Relaxed structures: Im-3m Li(111) on I4/mmm Pa(110)

3 cells of Li(111) on 7 of Pa(110), with [11-2] along [1-1-5]; the film is strained by −0.7% and −1.1% in the plane and +0.5% along its normal. The learned potential PET-MAD placed the film on the substrate, for up to three pairs of terminations. DFT then relaxed up to 6 Å on each side of the interface, with the rest of the substrate held and the rest of the film rigid, and the same atoms of each slab alone.

The interface (Li36Pa35), relaxed in r2SCAN+rVV10:
71
Lattice="-7.9508 2.7655 0 -6.3606 -5.531 0 0 0 38.4" pbc="T T F"
Pa -11.13 -2.767 7.122
Pa -7.949 -2.767 7.122
Pa -4.769 -2.767 7.122
Pa -9.54 -0.001 7.122
Pa -6.359 -0.001 7.122
Pa -3.179 -0.001 7.122
Pa -7.95 2.764 7.122
Pa -12.72 -2.771 9.885
Pa -9.54 -2.771 9.885
Pa -6.36 -2.771 9.885
Pa -11.13 -0.005 9.885
Pa -7.95 -0.005 9.885
Pa -4.769 -0.005 9.885
Pa -1.589 -0.005 9.885
Pa -11.131 -2.765 12.646
Pa -7.951 -2.766 12.646
Pa -4.771 -2.766 12.646
Pa -9.541 0 12.646
Pa -6.361 0 12.646
Pa -3.18 0 12.646
Pa 0 0 12.646
Pa -12.724 -2.765 15.408
Pa -9.55 -2.79 15.401
Pa -6.351 -2.787 15.43
Pa -11.137 -0.034 15.423
Pa -7.943 -0.027 15.379
Pa -4.769 -0.036 15.38
Pa -1.601 -0.02 15.375
Pa -6.375 -0.002 18.039
Pa -11.098 -2.752 18.144
Pa -9.533 -0.012 18.086
Pa -3.199 0.011 18.07
Pa -0.021 0.003 18.062
Pa -7.983 -2.788 18.153
Pa -4.781 -2.779 18.352
Li -1.911 -0.906 20.743
Li -12.733 -3.16 20.762
Li -7.694 -0.898 20.769
Li -4.894 -0.089 20.937
Li -6.798 -3.953 21.029
Li -10.63 -0.853 21.023
Li -9.553 -3.46 21.443
Li -4.861 -2.504 22.285
Li -7.981 1.119 22.626
Li -11.957 -2.563 23.381
Li -7.668 -1.849 23.42
Li -2.785 -0.44 23.384
Li -6.753 -4.503 24.099
Li -10.118 -0.478 24.122
Li -5.526 0.13 24.073
Li -9.597 -3.49 25.153
Li -4.824 -2.547 25.281
Li -7.991 1.137 25.456
Li -12.242 -2.552 26.344
Li -7.471 -1.63 26.344
Li -2.701 -0.708 26.344
Li -6.939 -4.395 27.221
Li -10.119 -0.708 27.221
Li -5.349 0.214 27.221
Li -9.59 -3.471 28.356
Li -4.82 -2.55 28.356
Li -8 1.138 28.356
Li -12.245 -2.551 29.377
Li -7.475 -1.629 29.377
Li -2.704 -0.708 29.377
Li -6.945 -4.386 30.045
Li -10.125 -0.699 30.045
Li -5.355 0.223 30.045
Li -9.603 -3.463 31.409
Li -4.833 -2.541 31.409
Li -8.013 1.146 31.409

The slab of I4/mmm Pa(110) alone (Pa35), relaxed in r2SCAN+rVV10:
35
Lattice="-7.9508 2.7655 0 -6.3606 -5.531 0 0 0 25.6" pbc="T T F"
Pa -11.13 -2.767 7.084
Pa -7.949 -2.767 7.084
Pa -4.769 -2.767 7.084
Pa -9.54 -0.001 7.084
Pa -6.359 -0.001 7.084
Pa -3.179 -0.001 7.084
Pa -7.95 2.764 7.084
Pa -12.72 -2.771 9.847
Pa -9.54 -2.771 9.847
Pa -6.36 -2.771 9.847
Pa -11.13 -0.005 9.847
Pa -7.95 -0.005 9.847
Pa -4.769 -0.005 9.847
Pa -1.589 -0.005 9.847
Pa -11.131 -2.765 12.608
Pa -7.951 -2.766 12.608
Pa -4.771 -2.766 12.608
Pa -9.541 0 12.608
Pa -6.361 0 12.608
Pa -3.18 0 12.608
Pa 0 0 12.608
Pa -12.727 -2.743 15.357
Pa -9.552 -2.743 15.357
Pa -6.367 -2.736 15.358
Pa -3.19 -2.738 15.356
Pa -7.962 0.025 15.359
Pa -4.776 0.025 15.355
Pa -1.591 0.027 15.355
Pa -11.121 -2.773 18.029
Pa -7.935 -2.764 18.031
Pa -4.757 -2.764 18.039
Pa -9.531 -0.001 18.042
Pa -6.355 -0.006 18.047
Pa -3.17 -0.004 18.04
Pa -7.943 2.76 18.036

The strained slab of Im-3m Li(111) alone (Li36), relaxed in r2SCAN+rVV10:
36
Lattice="-7.9508 2.7655 0 -6.3606 -5.531 0 0 0 25.6" pbc="T T F"
Li -8.089 -2.518 7.203
Li -3.318 -1.596 7.203
Li -6.499 2.092 7.203
Li -10.739 -1.599 8.461
Li -5.969 -0.677 8.461
Li -1.198 0.244 8.461
Li -5.441 -3.438 9.176
Li -8.621 0.249 9.176
Li -3.85 1.171 9.176
Li -8.092 -2.516 10.235
Li -3.322 -1.594 10.235
Li -6.502 2.094 10.235
Li -10.742 -1.603 11.281
Li -5.971 -0.682 11.281
Li -1.201 0.24 11.281
Li -5.442 -3.447 12.209
Li -8.623 0.24 12.209
Li -3.852 1.162 12.209
Li -8.095 -2.518 13.316
Li -3.325 -1.596 13.316
Li -6.505 2.091 13.316
Li -10.743 -1.595 14.194
Li -5.973 -0.673 14.194
Li -1.202 0.249 14.194
Li -5.444 -3.437 15.329
Li -8.624 0.25 15.329
Li -3.854 1.172 15.329
Li -8.099 -2.517 16.35
Li -3.328 -1.595 16.35
Li -6.509 2.092 16.35
Li -10.75 -1.586 17.018
Li -5.979 -0.665 17.018
Li -1.209 0.257 17.018
Li -5.457 -3.429 18.382
Li -8.637 0.258 18.382
Li -3.867 1.18 18.382
